Relaxed point defects in RbTeNbO6 (Ima2)

Each is one defect in a periodic cell, named by the atoms that it adds and removes. Nearby atoms may have rearranged, and its site needn't be the most stable one. Unless it was free, the lattice is the bulk crystal's, which may come from another functional.

One O vacancy (Nb8O47Rb8Te8), relaxed in r2SCAN:
71
Lattice="7.2124 0 -7.3949 7.2124 0 7.3949 -21.6372 -10.2628 0" pbc="T T T"
O -11.347 -9.059 -6.174
O 4.029 -1.177 -6.161
O -4.038 -6.303 -5.252
O -6.828 -6.384 -5.224
O -0.4 -3.834 -5.195
O -12.855 -8.431 -3.996
O -1.828 -5.865 -3.884
Te -3.631 -5.123 -3.804
O -5.43 -4.383 -3.827
O 5.418 -1.892 -3.765
Rb -9.001 -8.994 -3.745
Rb 1.699 -1.282 -3.592
O -6.842 -6.422 -2.516
O -4.044 -6.404 -2.467
O -0.415 -3.904 -2.451
O -3.212 -3.898 -2.419
Nb -5.497 -7.75 -1.97
Nb -12.682 -7.678 -1.941
Nb -1.793 -2.64 -1.796
Nb 5.444 -2.632 -1.821
O -11.333 -9.072 -1.642
O 4.105 -1.204 -1.554
O -14.1 -8.996 -1.512
O -0.439 -1.295 -1.364
O 6.857 -1.289 -1.447
O -9.08 -9.478 -0.276
O 1.882 -0.839 -0.295
Te -10.819 -10.238 -0.199
O -12.636 -7.002 -0.229
Te 3.596 -0.019 -0.165
Te -14.438 -10.245 -0.107
O -16.251 -9.519 -0.084
O -5.777 -7.354 -0.104
Rb -9.048 -6.27 -0.074
Rb -1.625 -6.34 -0.125
O -1.836 -3.266 -0.062
O 5.396 -3.218 -0.076
O 9.01 -0.691 -0.105
Rb -5.351 -3.664 0.015
Rb 1.8 -3.785 0.101
O -11.23 -8.929 1.122
O -14.044 -8.943 1.212
O 4.011 -1.229 1.25
O -0.345 -1.274 1.315
O 6.819 -1.214 1.286
Nb -12.598 -7.704 1.763
Nb -5.287 -7.59 1.795
Nb 5.39 -2.458 1.896
Nb -1.776 -2.407 1.857
O -6.807 -6.339 2.113
O -3.958 -6.32 2.098
O -0.419 -3.867 2.201
O -3.244 -3.805 2.244
O 3.996 -3.813 2.265
O -12.502 -8.358 3.491
Te -7.243 -5.125 3.53
Te -0.015 -5.124 3.541
O -1.828 -5.848 3.56
Te -3.6 -5.058 3.584
O -5.428 -4.408 3.553
O 5.432 -1.855 3.634
Rb 1.821 -1.28 3.732
Rb -9.165 -8.995 3.823
O -4.055 -6.465 4.77
O -6.87 -6.419 4.862
O -3.232 -3.913 5.035
O -0.409 -3.912 4.958
O -13.962 -9.175 5.514
O -11.189 -8.945 5.922
O 3.948 -1.324 5.901
Te -14.364 -10.183 7.259
